Relaxed point defects in Cd5SeS4 (R3m)

Each is one defect in a periodic cell, named by the atoms that it adds and removes. Nearby atoms may have rearranged, and its site needn't be the most stable one. Unless it was free, the lattice is the bulk crystal's, which may come from another functional.

Na in place of one Cd atom (Cd34NaS28Se7, charge +1), relaxed in r2SCAN+rVV10:
70
Lattice="-8.3411 -7.2236 0 2.0853 -10.8354 0 0 -2.4079 17.0432" pbc="T T T"
Se 0.02 -1.748 0.039
Cd -6.294 -10.724 0.116
Cd -2.009 -3.461 0.136
Na -6.248 -16.468 0.933
S 0.024 -0.812 2.091
S -4.203 -14.638 2.365
S -2.018 -10.943 2.448
S -4.172 -7.414 2.433
S 0.019 -7.359 2.362
S -6.181 -11.159 2.606
S -2.23 -3.886 2.611
Cd -0.073 -12.305 3.322
Cd -4.003 -12.238 3.288
Cd -6.134 -8.742 3.311
Cd -2.055 -8.544 3.29
Cd -0.062 -4.947 3.307
Cd -4.324 -5.088 3.375
Cd -6.273 -14.99 3.704
S -4.158 -12.129 5.832
S 0.026 -12.095 5.827
S -6.278 -8.481 5.814
S -2.104 -8.469 5.818
S -4.182 -4.874 5.883
S 0.017 -4.908 5.853
S -6.267 -15.688 6.029
Cd -4.183 -9.706 6.622
Cd -4.134 -16.942 6.712
Cd -2.066 -13.292 6.68
Cd -0.079 -9.709 6.679
Cd -2.084 -6.077 6.683
Cd 0.007 -2.497 6.668
Cd -6.237 -13.224 6.818
S -4.185 -16.869 9.227
S -2.109 -13.236 9.204
S -0.014 -9.674 9.204
S -4.144 -9.621 9.157
S -2.074 -6.018 9.217
S 0.007 -2.427 9.204
S -6.261 -13.224 9.322
Cd -6.263 -18.084 10.035
Cd -6.205 -10.775 10.034
Cd -0.014 -7.285 10.008
Cd -4.168 -7.224 10.006
Cd -2.115 -3.593 9.993
Cd -4.163 -14.471 10.051
Cd -2.104 -10.843 10.064
S -0.022 -14.346 12.55
S -4.198 -7.188 12.535
S -6.269 -17.986 12.558
S -4.136 -14.413 12.582
S -2.099 -10.789 12.592
S -6.206 -10.746 12.588
S -0.007 -7.21 12.573
Cd 0.008 -4.751 12.821
Cd -6.217 -15.594 13.403
Cd -2.054 -15.644 13.38
Cd -4.154 -12.03 13.433
Cd -2.141 -8.38 13.377
Cd 0.006 -11.928 13.464
Cd -6.286 -8.321 13.458
Se -6.296 -15.496 16.043
Se -1.965 -15.536 16.009
Se 0.157 -12.101 16.048
Se -6.416 -8.432 16.042
Se -2.105 -8.201 16.011
Se -4.231 -11.94 16.059
Cd -4.088 -16.789 16.739
Cd -0.102 -9.639 16.747
Cd -2.059 -13.081 16.94
Cd -4.225 -9.46 16.939

Na in place of one Cd atom (Cd34NaS28Se7, charge +2, atomic moments summing to 0.7 μB), relaxed in r2SCAN+rVV10:
70
Lattice="-8.3411 -7.2236 0 2.0853 -10.8354 0 0 -2.4079 17.0432" pbc="T T T"
Se 0.058 -1.724 0.047
Cd -6.255 -10.736 0.132
Cd -2.026 -3.463 0.124
Na -6.25 -16.469 0.964
S 0.032 -0.833 2.101
S -4.197 -14.629 2.382
S -2.019 -10.935 2.438
S -4.171 -7.413 2.438
S 0.02 -7.357 2.364
S -6.181 -11.156 2.605
S -2.217 -3.873 2.586
Cd -0.092 -12.301 3.341
Cd -4 -12.221 3.315
Cd -6.118 -8.746 3.347
Cd -2.053 -8.541 3.309
Cd -0.063 -4.945 3.327
Cd -4.304 -5.084 3.385
Cd -6.276 -14.972 3.722
S -4.155 -12.12 5.841
S 0.03 -12.085 5.831
S -6.276 -8.475 5.831
S -2.102 -8.462 5.823
S -4.178 -4.865 5.881
S 0.015 -4.903 5.858
S -6.263 -15.678 6.034
Cd -4.177 -9.697 6.636
Cd -4.13 -16.931 6.715
Cd -2.062 -13.285 6.685
Cd -0.074 -9.699 6.682
Cd -2.085 -6.072 6.693
Cd 0.006 -2.491 6.675
Cd -6.236 -13.214 6.822
S -4.184 -16.87 9.231
S -2.109 -13.236 9.208
S -0.012 -9.67 9.206
S -4.142 -9.621 9.168
S -2.077 -6.019 9.226
S 0.004 -2.427 9.209
S -6.264 -13.22 9.326
Cd -6.264 -18.083 10.02
Cd -4.167 -14.469 10.03
Cd -6.208 -10.774 10.021
Cd -2.098 -10.843 10.047
Cd -0.014 -7.281 9.996
Cd -4.171 -7.226 9.998
Cd -2.115 -3.594 9.979
S -0.027 -14.356 12.548
S -4.201 -7.197 12.54
S -6.274 -17.996 12.555
S -4.146 -14.42 12.574
S -6.212 -10.759 12.588
S -2.097 -10.794 12.587
S -0.009 -7.216 12.572
Cd 0.002 -4.761 12.804
Cd -2.063 -15.647 13.332
Cd -2.134 -8.388 13.35
Cd -6.224 -15.604 13.367
Cd -4.152 -12.035 13.387
Cd 0 -11.943 13.43
Cd -6.291 -8.342 13.407
Se -1.984 -15.562 15.988
Se -6.339 -15.513 16.024
Se 0.184 -12.124 16.031
Se -4.214 -11.972 16.033
Se -6.383 -8.393 16.031
Se -2.128 -8.22 16
Cd -4.14 -16.709 16.828
Cd -0.14 -9.654 16.785
Cd -2.042 -13.086 16.951
Cd -4.228 -9.501 16.963

Na in place of one Cd atom (Cd79NaS64Se16, charge -1), relaxed in r2SCAN+rVV10:
160
Lattice="-16.6823 0 0 -8.3411 -14.4473 0 -8.3411 4.8158 17.0432" pbc="T T T"
Na -16.663 0.002 0.283
S -22.944 -10.833 2.503
S -18.773 -10.839 2.525
S -14.589 -10.837 2.526
S -10.416 -10.832 2.503
S -20.851 -7.221 2.526
S -16.682 -7.214 2.524
S -12.511 -7.222 2.525
S -8.339 -7.22 2.523
S -18.772 -3.601 2.504
S -14.594 -3.603 2.503
S -10.426 -3.611 2.524
S -6.256 -3.609 2.526
S -12.517 -0.009 2.507
S -8.341 0.002 2.527
S -4.166 -0.004 2.509
S -16.682 0 2.847
Cd -20.875 -12.053 3.322
Cd -16.681 -12.036 3.334
Cd -12.488 -12.048 3.324
Cd -22.937 -8.439 3.322
Cd -18.765 -8.429 3.332
Cd -14.599 -8.427 3.333
Cd -10.426 -8.438 3.321
Cd -20.842 -4.807 3.323
Cd -16.684 -4.79 3.321
Cd -12.525 -4.807 3.321
Cd -8.341 -4.814 3.328
Cd -10.437 -1.198 3.324
Cd -6.245 -1.195 3.325
Cd -25.023 -12.014 3.391
Cd -18.788 -1.215 3.401
Cd -14.578 -1.217 3.401
S -25.023 -12 5.939
S -20.862 -12.046 5.864
S -16.682 -12.041 5.872
S -12.502 -12.044 5.866
S -22.938 -8.426 5.864
S -18.769 -8.428 5.871
S -14.595 -8.427 5.871
S -10.426 -8.426 5.864
S -20.855 -4.819 5.866
S -16.683 -4.809 5.864
S -12.51 -4.818 5.864
S -8.341 -4.816 5.866
S -18.803 -1.226 5.947
S -14.563 -1.227 5.946
S -10.424 -1.204 5.866
S -6.258 -1.203 5.867
Cd -25.024 -9.6 6.721
Cd -20.858 -9.64 6.681
Cd -16.683 -9.632 6.687
Cd -12.508 -9.638 6.682
Cd -22.939 -6.022 6.678
Cd -18.765 -6.016 6.682
Cd -14.601 -6.015 6.682
Cd -10.427 -6.022 6.676
Cd -20.886 -2.428 6.725
Cd -16.684 -2.402 6.697
Cd -12.48 -2.428 6.724
Cd -8.342 -2.408 6.677
Cd -18.757 1.197 6.693
Cd -14.608 1.196 6.693
Cd -10.434 1.204 6.681
Cd -6.248 1.205 6.683
S -20.855 -9.633 9.214
S -16.681 -9.63 9.218
S -12.508 -9.632 9.215
S -22.94 -6.019 9.214
S -18.766 -6.018 9.216
S -14.595 -6.017 9.216
S -10.42 -6.017 9.212
S -16.681 -2.411 9.24
S -8.338 -2.411 9.212
S -18.768 1.205 9.237
S -14.594 1.205 9.237
S -10.427 1.204 9.215
S -6.252 1.205 9.216
S -25.023 -9.619 9.254
S -20.864 -2.415 9.257
S -12.498 -2.413 9.256
Cd -18.768 -10.835 10.045
Cd -14.596 -10.834 10.047
Cd -20.853 -7.225 10.034
Cd -16.681 -7.223 10.048
Cd -12.509 -7.223 10.032
Cd -8.34 -0.001 10.03
Cd -27.111 -10.835 10.054
Cd -22.936 -10.835 10.053
Cd -25.023 -7.211 10.057
Cd -22.95 -3.621 10.056
Cd -18.768 -3.616 10.055
Cd -14.595 -3.615 10.053
Cd -10.412 -3.618 10.055
Cd -20.855 0.002 10.053
Cd -16.682 -0.001 10.052
Cd -12.509 0.002 10.054
S -27.113 -10.833 12.587
S -22.934 -10.832 12.587
S -18.764 -10.83 12.565
S -14.599 -10.829 12.567
S -25.021 -7.218 12.588
S -20.857 -7.219 12.561
S -16.679 -7.224 12.568
S -12.5 -7.215 12.558
S -22.94 -3.614 12.587
S -18.764 -3.615 12.588
S -14.593 -3.612 12.587
S -10.417 -3.609 12.586
S -20.855 0.005 12.586
S -16.681 0.002 12.588
S -12.506 0.008 12.588
S -8.338 -0.005 12.557
Cd -27.113 -8.422 13.408
Cd -22.931 -8.422 13.407
Cd -18.774 -8.42 13.429
Cd -14.584 -8.417 13.425
Cd -25.022 -4.816 13.416
Cd -20.853 -4.823 13.406
Cd -16.679 -4.83 13.414
Cd -12.505 -4.819 13.403
Cd -22.945 -1.201 13.403
Cd -18.772 -1.205 13.403
Cd -14.591 -1.203 13.404
Cd -10.417 -1.197 13.406
Cd -20.87 2.419 13.414
Cd -16.683 2.414 13.404
Cd -12.496 2.422 13.416
Cd -8.342 2.4 13.421
Se -31.324 -8.45 16.013
Se -18.702 -8.467 16.017
Se -27.108 -8.435 16.042
Se -22.938 -8.429 16.042
Se -29.186 -4.803 16.038
Se -20.841 -4.815 16.04
Se -16.674 -4.82 16.045
Se -27.111 -1.191 16.04
Se -22.931 -1.207 16.038
Se -18.761 -1.201 16.04
Se -14.599 -1.196 16.041
Se -20.861 2.408 16.045
Se -16.684 2.404 16.041
Se -12.509 2.421 16.046
Se -25.022 2.479 16.01
Se -25.021 -4.815 16.051
Cd -29.251 -9.601 17
Cd -20.795 -9.584 17.003
Cd -31.261 -6.078 16.995
Cd -18.762 -6.092 16.993
Cd -27.113 -6.028 17.037
Cd -22.926 -6.02 17.037
Cd -25.027 -2.397 17.035
Cd -20.848 -2.41 17.038
Cd -16.68 -2.42 17.036
Cd -12.51 -2.399 17.039
Cd -27.05 1.247 16.996
Cd -23.005 1.227 16.994
Cd -18.781 1.21 17.036
Cd -14.585 1.215 17.038
Cd -16.681 4.814 17.04

Na in place of one Cd atom (Cd79NaS64Se16, atomic moments summing to 0.7 μB), relaxed in r2SCAN+rVV10:
160
Lattice="-16.6823 0 0 -8.3411 -14.4473 0 -8.3411 4.8158 17.0432" pbc="T T T"
Cd -12.446 -14.404 0
Cd -22.96 -10.871 0.004
Cd -18.776 -10.832 0.022
Cd -14.59 -10.828 0.021
Cd -16.686 -7.199 0.019
Cd -12.503 -7.231 0.023
Cd -8.35 -7.223 0.021
Cd -4.18 -7.212 0.023
Cd -18.724 -3.564 0
Cd -10.441 -3.606 0.021
Cd -6.25 -3.598 0.021
Cd -8.336 0 0.021
Na -16.626 -0.03 0.273
S -22.953 -10.832 2.537
S -18.776 -10.832 2.546
S -14.589 -10.831 2.546
S -10.415 -10.832 2.529
S -20.857 -7.215 2.546
S -16.682 -7.203 2.545
S -12.508 -7.215 2.546
S -8.343 -7.216 2.543
S -18.771 -3.591 2.534
S -14.594 -3.592 2.526
S -10.429 -3.607 2.543
S -6.258 -3.606 2.543
S -12.524 -0.003 2.531
S -8.343 0.004 2.544
S -4.163 0.001 2.535
S -16.681 0.006 2.831
Cd -10.428 -8.435 3.346
Cd -12.527 -4.804 3.348
Cd -10.44 -1.196 3.348
Cd -6.247 -1.194 3.349
Cd -25.031 -12.023 3.428
Cd -20.874 -12.046 3.351
Cd -16.682 -12.032 3.356
Cd -12.492 -12.042 3.354
Cd -22.944 -8.43 3.353
Cd -18.766 -8.418 3.356
Cd -14.598 -8.418 3.355
Cd -20.846 -4.802 3.353
Cd -16.681 -4.782 3.35
Cd -8.345 -4.811 3.352
Cd -18.778 -1.201 3.429
Cd -14.589 -1.207 3.434
S -20.865 -12.042 5.887
S -16.684 -12.039 5.891
S -12.502 -12.04 5.889
S -22.943 -8.421 5.888
S -18.772 -8.422 5.891
S -14.595 -8.421 5.889
S -10.425 -8.421 5.883
S -20.858 -4.813 5.889
S -16.684 -4.802 5.887
S -12.511 -4.814 5.885
S -8.342 -4.813 5.884
S -10.427 -1.203 5.885
S -6.259 -1.202 5.887
S -25.025 -12.002 5.966
S -18.8 -1.22 5.967
S -14.566 -1.222 5.97
Cd -25.027 -9.598 6.741
Cd -20.861 -9.634 6.697
Cd -16.683 -9.627 6.699
Cd -12.508 -9.632 6.695
Cd -22.942 -6.017 6.701
Cd -18.767 -6.011 6.7
Cd -14.602 -6.01 6.698
Cd -10.428 -6.017 6.694
Cd -20.885 -2.421 6.744
Cd -16.685 -2.398 6.72
Cd -12.483 -2.425 6.745
Cd -8.344 -2.407 6.695
Cd -18.761 1.2 6.719
Cd -14.609 1.2 6.719
Cd -10.436 1.205 6.698
Cd -6.25 1.206 6.697
S -20.858 -9.628 9.23
S -16.682 -9.628 9.23
S -12.507 -9.628 9.228
S -22.94 -6.014 9.235
S -18.769 -6.013 9.233
S -14.597 -6.014 9.231
S -10.419 -6.012 9.229
S -8.34 -2.413 9.228
S -10.429 1.204 9.23
S -6.253 1.204 9.23
S -25.024 -9.616 9.271
S -20.864 -2.411 9.274
S -16.683 -2.409 9.26
S -12.501 -2.412 9.274
S -18.77 1.207 9.259
S -14.596 1.207 9.259
Cd -18.771 -10.833 10.046
Cd -14.595 -10.833 10.042
Cd -20.854 -7.221 10.045
Cd -16.685 -7.221 10.047
Cd -12.508 -7.218 10.032
Cd -8.341 -0.004 10.033
Cd -27.112 -10.832 10.061
Cd -22.938 -10.832 10.062
Cd -25.023 -7.208 10.068
Cd -22.95 -3.615 10.072
Cd -18.77 -3.612 10.066
Cd -14.598 -3.613 10.064
Cd -10.415 -3.614 10.071
Cd -20.857 0.004 10.064
Cd -16.684 0.001 10.062
Cd -12.509 0.004 10.064
S -27.114 -10.831 12.6
S -22.932 -10.831 12.601
S -18.762 -10.827 12.573
S -14.599 -10.829 12.572
S -25.018 -7.214 12.605
S -20.853 -7.216 12.578
S -16.685 -7.221 12.575
S -12.499 -7.211 12.567
S -22.935 -3.607 12.606
S -18.765 -3.612 12.603
S -14.599 -3.611 12.602
S -10.421 -3.604 12.606
S -20.854 0.008 12.601
S -16.683 0.003 12.601
S -12.509 0.008 12.601
S -8.337 -0.008 12.564
Cd -27.111 -8.421 13.401
Cd -22.926 -8.421 13.408
Cd -18.773 -8.42 13.427
Cd -14.588 -8.416 13.388
Cd -25.019 -4.807 13.417
Cd -20.85 -4.819 13.414
Cd -16.682 -4.829 13.416
Cd -12.511 -4.813 13.404
Cd -22.943 -1.193 13.413
Cd -18.771 -1.203 13.407
Cd -14.594 -1.2 13.406
Cd -10.417 -1.188 13.41
Cd -20.868 2.419 13.414
Cd -16.681 2.414 13.403
Cd -12.492 2.421 13.413
Cd -8.34 2.4 13.404
Se -18.683 -8.471 16.028
Se -31.284 -8.417 16.001
Se -25.021 2.448 16.003
Se -27.111 -8.425 16.053
Se -22.923 -8.423 16.057
Se -29.203 -4.809 16.056
Se -25.023 -4.803 16.065
Se -20.834 -4.819 16.058
Se -16.692 -4.807 16.059
Se -27.113 -1.182 16.057
Se -22.923 -1.205 16.055
Se -18.765 -1.193 16.051
Se -14.602 -1.191 16.053
Se -20.864 2.411 16.057
Se -16.684 2.412 16.052
Se -12.505 2.43 16.057
Cd -29.242 -9.616 17.04
Cd -18.769 -6.104 17.033
Cd -23.005 1.223 17.03

As in place of one Se atom (AsCd35S28Se6, charge +1), relaxed in r2SCAN+rVV10:
70
Lattice="-8.3411 -7.2236 0 2.0853 -10.8354 0 0 -2.4079 17.0432" pbc="T T T"
Cd -2.193 -3.629 -0.001
Cd -4.199 -7.524 0.057
Cd -2.524 -10.977 0.222
Cd -0.201 -6.631 0.385
S -6.265 -18.056 2.437
S -4.141 -14.443 2.505
S -6.28 -10.908 2.475
S -4.202 -7.269 2.546
S -2.079 -3.635 2.517
S -2.082 -10.811 2.616
S -0.015 -7.196 2.755
Cd -6.204 -15.681 3.338
Cd 0.039 -12.065 3.329
Cd -6.311 -8.483 3.308
Cd -4.165 -4.84 3.342
Cd -4.202 -12.066 3.412
Cd -2.139 -8.401 3.461
Cd -0.008 -4.754 3.503
S -6.26 -8.448 5.838
S -6.249 -15.668 5.868
S -4.172 -12.048 5.92
S 0.008 -12.029 5.856
S -4.155 -4.809 5.864
S -2.105 -8.423 5.968
S -0.001 -4.806 5.991
Cd -4.149 -16.871 6.646
Cd -6.25 -13.277 6.719
Cd -2.061 -13.245 6.702
Cd -4.198 -9.641 6.735
Cd 0.004 -9.632 6.704
Cd -0.002 -2.38 6.718
Cd -2.103 -6.007 6.756
S -4.123 -16.847 9.172
S -6.251 -13.255 9.247
S -2.064 -13.231 9.238
S -0.01 -9.627 9.237
S 0.013 -2.423 9.235
S -4.168 -9.635 9.267
S -2.088 -5.977 9.283
Cd -6.22 -18.049 9.898
Cd -4.152 -14.454 9.998
Cd -4.159 -7.223 10.047
Cd -0.01 -7.218 10.03
Cd -6.25 -10.851 10.053
Cd -2.083 -10.837 10.073
Cd -2.072 -3.575 10.103
S -6.139 -18.059 12.414
S -4.176 -14.455 12.544
S -6.241 -10.838 12.595
S -2.081 -10.839 12.636
S -4.117 -7.185 12.585
S -0.007 -7.19 12.575
S 0.025 -14.331 12.66
Cd -6.27 -15.677 13.271
Cd -2.066 -15.606 13.32
Cd 0.115 -11.884 13.344
Cd -4.168 -12.07 13.367
Cd -6.199 -8.418 13.353
Cd -2.054 -8.419 13.395
Cd 0.003 -4.793 13.393
As -6.363 -16.258 15.853
Se -2.083 -15.55 15.989
Se -4.488 -12.314 16.022
Se 0.612 -11.176 15.958
Se -6.031 -8.472 15.989
Se -2.268 -8.472 16.051
Se -0.108 -4.773 16.052
Cd -8.21 -9.517 16.949
Cd -4.116 -16.906 17.024
Cd -6.631 -13.639 17.022

As in place of one Se atom (AsCd80S64Se15, charge -1), relaxed in r2SCAN+rVV10:
160
Lattice="-16.6823 0 0 -8.3411 -14.4473 0 -8.3411 4.8158 17.0432" pbc="T T T"
Cd -25.021 -14.444 0.005
Cd -22.926 -10.824 0.002
Cd -10.417 -10.838 0.005
Cd -14.593 -3.62 0.005
Cd -2.083 -3.603 0.007
Cd -12.52 -0.007 0.007
Cd -4.179 0.002 0.004
S -18.788 -10.851 2.542
S -14.574 -10.851 2.542
S -22.939 -10.839 2.534
S -10.417 -10.842 2.536
S -20.839 -7.225 2.52
S -16.678 -7.198 2.537
S -12.517 -7.234 2.517
S -8.337 -7.227 2.527
S -18.762 -3.601 2.538
S -14.598 -3.607 2.536
S -10.428 -3.613 2.527
S -6.252 -3.61 2.528
S -16.681 0.001 2.536
S -12.522 -0.005 2.538
S -8.343 0.009 2.518
S -4.163 -0.001 2.536
Cd -25.018 -12.038 3.35
Cd -16.683 -12.018 3.324
Cd -22.923 -8.426 3.331
Cd -18.741 -8.441 3.316
Cd -14.618 -8.441 3.32
Cd -10.433 -8.429 3.332
Cd -20.847 -4.823 3.333
Cd -16.682 -4.82 3.35
Cd -12.516 -4.83 3.329
Cd -8.34 -4.817 3.335
Cd -10.422 -1.199 3.332
Cd -6.263 -1.195 3.33
Cd -20.852 -12.041 3.351
Cd -12.51 -12.039 3.351
Cd -18.767 -1.201 3.354
Cd -14.6 -1.208 3.354
S -25.021 -12.044 5.886
S -20.86 -12.044 5.893
S -16.682 -12.042 5.876
S -12.503 -12.043 5.894
S -22.935 -8.429 5.871
S -18.767 -8.427 5.869
S -14.594 -8.427 5.872
S -10.426 -8.43 5.872
S -20.85 -4.815 5.874
S -16.682 -4.809 5.892
S -12.513 -4.817 5.87
S -8.34 -4.816 5.873
S -18.763 -1.2 5.89
S -14.602 -1.203 5.89
S -10.428 -1.203 5.872
S -6.255 -1.202 5.871
Cd -25.022 -9.632 6.691
Cd -20.848 -9.63 6.693
Cd -16.682 -9.632 6.685
Cd -12.515 -9.63 6.694
Cd -22.936 -6.022 6.691
Cd -18.767 -6.025 6.693
Cd -14.598 -6.024 6.694
Cd -10.428 -6.022 6.69
Cd -20.854 -2.407 6.692
Cd -16.684 -2.408 6.711
Cd -12.512 -2.41 6.691
Cd -8.341 -2.406 6.69
Cd -18.764 1.204 6.71
Cd -14.599 1.202 6.711
Cd -10.425 1.205 6.695
Cd -6.258 1.206 6.695
S -25.021 -9.635 9.221
S -20.853 -9.63 9.231
S -16.681 -9.632 9.227
S -12.508 -9.629 9.232
S -22.937 -6.02 9.221
S -18.769 -6.02 9.231
S -14.593 -6.02 9.232
S -10.424 -6.02 9.22
S -20.849 -2.407 9.223
S -16.682 -2.409 9.245
S -12.514 -2.407 9.222
S -8.339 -2.409 9.221
S -18.764 1.204 9.243
S -14.596 1.202 9.244
S -10.424 1.2 9.233
S -6.255 1.201 9.233
Cd -27.105 -10.832 10.057
Cd -22.939 -10.833 10.058
Cd -18.767 -10.837 10.05
Cd -14.594 -10.837 10.051
Cd -25.023 -7.225 10.054
Cd -20.858 -7.222 10.059
Cd -16.682 -7.223 10.051
Cd -12.505 -7.22 10.06
Cd -22.937 -3.613 10.055
Cd -18.772 -3.613 10.059
Cd -14.592 -3.613 10.06
Cd -10.426 -3.612 10.054
Cd -20.852 -0.005 10.057
Cd -16.681 -0.002 10.064
Cd -12.509 -0.006 10.059
Cd -8.34 -0.008 10.061
S -27.108 -10.829 12.589
S -22.936 -10.83 12.589
S -18.765 -10.835 12.586
S -14.596 -10.834 12.587
S -25.025 -7.22 12.563
S -20.862 -7.222 12.589
S -16.682 -7.224 12.586
S -12.504 -7.216 12.592
S -22.943 -3.615 12.565
S -18.774 -3.618 12.591
S -14.592 -3.616 12.591
S -10.42 -3.611 12.564
S -20.854 -0.002 12.587
S -16.68 -0.002 12.597
S -12.504 -0.003 12.59
S -8.337 -0.009 12.592
Cd -27.088 -8.413 13.427
Cd -22.962 -8.414 13.428
Cd -18.777 -8.423 13.406
Cd -14.588 -8.422 13.407
Cd -20.88 -4.807 13.428
Cd -16.683 -4.812 13.409
Cd -12.487 -4.802 13.43
Cd -22.936 -1.231 13.425
Cd -18.771 -1.21 13.413
Cd -14.59 -1.208 13.414
Cd -10.422 -1.229 13.431
Cd -20.848 2.406 13.407
Cd -16.682 2.413 13.412
Cd -12.514 2.405 13.408
Cd -8.34 2.397 13.407
Cd -25.026 -4.819 13.519
Se -31.283 -8.421 16.046
Se -18.764 -8.434 16.045
Se -16.676 -4.815 16.043
Se -18.771 -1.217 16.049
Se -25.014 2.416 16.047
Se -20.851 2.404 16.042
Se -16.685 2.415 16.048
Se -12.511 2.41 16.044
Se -27.138 -8.434 16.053
Se -22.924 -8.435 16.054
Se -29.207 -4.824 16.054
As -25.024 -4.816 16.051
Se -20.829 -4.843 16.052
Se -27.089 -1.174 16.054
Se -22.932 -1.186 16.05
Se -14.582 -1.206 16.05
Cd -25.033 -9.596 17.02
Cd -27.028 -5.978 17.023
Cd -23.02 -5.975 17.023
Cd -25.014 -2.5 17.017
Cd -29.15 -2.416 17.023
Cd -20.879 -2.445 17.019
Cd -16.675 -2.408 17.037
Cd -18.767 1.195 17.037
Cd -14.599 1.206 17.038

As in place of one Se atom (AsCd80S64Se15, atomic moments summing to 0.6 μB), loosely relaxed in r2SCAN+rVV10:
160
Lattice="-16.6823 0 0 -8.3411 -14.4473 0 -8.3411 4.8158 17.0432" pbc="T T T"
Cd -10.418 -10.856 0.002
Cd -16.851 -7.305 0.033
Cd -8.376 -7.226 -0.001
Cd -10.432 -3.605 0.002
Cd -6.276 -3.586 0.001
Cd -2.082 -3.587 0.016
Cd -4.115 -0.025 0.018
Cd -18.752 -10.722 0.11
S -22.931 -10.842 2.521
S -14.569 -10.847 2.535
S -10.412 -10.842 2.528
S -20.853 -7.231 2.526
S -12.512 -7.229 2.52
S -8.343 -7.226 2.525
S -18.761 -3.615 2.539
S -14.591 -3.622 2.512
S -10.426 -3.609 2.529
S -6.256 -3.61 2.528
S -16.672 -0.008 2.523
S -12.501 0.001 2.513
S -8.34 0.01 2.522
S -4.157 -0.006 2.542
S -18.768 -10.826 2.607
S -16.691 -7.218 2.561
Cd -16.65 -12.034 3.347
Cd -22.941 -8.432 3.338
Cd -14.595 -8.442 3.341
Cd -10.432 -8.432 3.337
Cd -20.855 -4.822 3.337
Cd -12.511 -4.825 3.339
Cd -8.344 -4.817 3.339
Cd -14.586 -1.215 3.322
Cd -10.418 -1.2 3.341
Cd -6.259 -1.2 3.337
Cd -25.018 -12.052 3.352
Cd -20.867 -12.058 3.367
Cd -12.496 -12.047 3.361
Cd -18.771 -8.408 3.402
Cd -16.672 -4.81 3.361
Cd -18.758 -1.21 3.352
S -25.023 -12.052 5.886
S -20.856 -12.044 5.899
S -16.679 -12.039 5.887
S -12.506 -12.044 5.897
S -22.941 -8.436 5.873
S -18.773 -8.425 5.928
S -14.593 -8.429 5.883
S -10.428 -8.434 5.874
S -20.851 -4.815 5.873
S -16.679 -4.81 5.896
S -12.513 -4.816 5.874
S -8.34 -4.818 5.873
S -18.761 -1.2 5.886
S -14.596 -1.203 5.862
S -10.425 -1.199 5.875
S -6.256 -1.201 5.873
Cd -25.029 -9.641 6.689
Cd -20.866 -9.637 6.714
Cd -16.676 -9.635 6.706
Cd -12.511 -9.635 6.706
Cd -22.937 -6.026 6.681
Cd -18.769 -6.008 6.711
Cd -14.595 -6.023 6.702
Cd -10.429 -6.025 6.682
Cd -20.853 -2.406 6.684
Cd -16.676 -2.401 6.704
Cd -12.515 -2.406 6.682
Cd -8.342 -2.409 6.683
Cd -18.77 1.2 6.722
Cd -14.599 1.192 6.709
Cd -10.421 1.204 6.702
Cd -6.258 1.201 6.703
S -25.024 -9.645 9.224
S -20.853 -9.635 9.246
S -16.676 -9.636 9.242
S -12.506 -9.636 9.242
S -22.931 -6.027 9.214
S -18.765 -6.016 9.244
S -14.59 -6.022 9.239
S -10.423 -6.028 9.217
S -20.842 -2.403 9.217
S -16.68 -2.404 9.239
S -12.518 -2.403 9.215
S -8.336 -2.408 9.215
S -14.595 1.2 9.242
S -10.419 1.201 9.237
S -6.254 1.199 9.238
S -18.772 1.203 9.257
Cd -25.018 -7.234 10.026
Cd -16.679 -7.226 10.049
Cd -22.93 -3.615 10.017
Cd -14.594 -3.613 10.049
Cd -10.429 -3.614 10.011
Cd -27.105 -10.835 10.07
Cd -22.941 -10.839 10.056
Cd -18.765 -10.84 10.051
Cd -14.592 -10.843 10.054
Cd -20.853 -7.224 10.055
Cd -12.503 -7.228 10.052
Cd -18.767 -3.609 10.054
Cd -20.86 -0.008 10.067
Cd -16.682 0 10.059
Cd -12.507 -0.004 10.051
Cd -8.337 -0.01 10.055
S -22.923 -3.611 12.542
S -10.424 -3.614 12.538
S -27.114 -10.824 12.61
S -22.939 -10.836 12.588
S -18.765 -10.837 12.586
S -14.596 -10.842 12.589
S -25.018 -7.222 12.554
S -20.85 -7.221 12.587
S -16.681 -7.225 12.586
S -12.508 -7.228 12.589
S -18.772 -3.611 12.592
S -14.596 -3.612 12.588
S -20.871 -0.005 12.606
S -16.689 0.005 12.595
S -12.51 -0.004 12.583
S -8.336 -0.013 12.589
Cd -27.089 -8.408 13.41
Cd -22.948 -8.42 13.402
Cd -18.772 -8.428 13.402
Cd -14.598 -8.431 13.393
Cd -25.013 -4.804 13.409
Cd -20.865 -4.813 13.416
Cd -16.686 -4.818 13.398
Cd -12.493 -4.812 13.372
Cd -22.948 -1.233 13.429
Cd -18.775 -1.204 13.404
Cd -14.599 -1.203 13.398
Cd -10.424 -1.228 13.391
Cd -20.855 2.403 13.415
Cd -16.683 2.412 13.41
Cd -12.513 2.404 13.397
Cd -8.344 2.396 13.393
Se -22.88 -8.481 16.036
Se -31.246 -8.427 16.033
Se -18.721 -8.444 16.04
Se -29.169 -4.789 16.028
As -24.978 -4.803 15.986
Se -16.671 -4.818 16.041
Se -27.162 -1.157 16.029
Se -18.807 -1.202 16.045
Se -14.647 -1.18 16.039
Se -25 2.386 16.033
Se -16.706 2.441 16.048
Se -12.512 2.399 16.036
Se -27.07 -8.305 16.058
Se -20.874 -4.86 16.058
Se -23.023 -1.3 16.071
Se -20.865 2.416 16.055
Cd -29.141 -9.604 17.027
Cd -25.016 -9.588 17.034
Cd -23.021 -6.078 17.032
Cd -31.261 -6.027 17.038
Cd -20.878 -2.44 17.032
Cd -12.557 -2.373 17.038
Cd -22.937 1.134 17.024
Cd -24.981 4.786 17.041
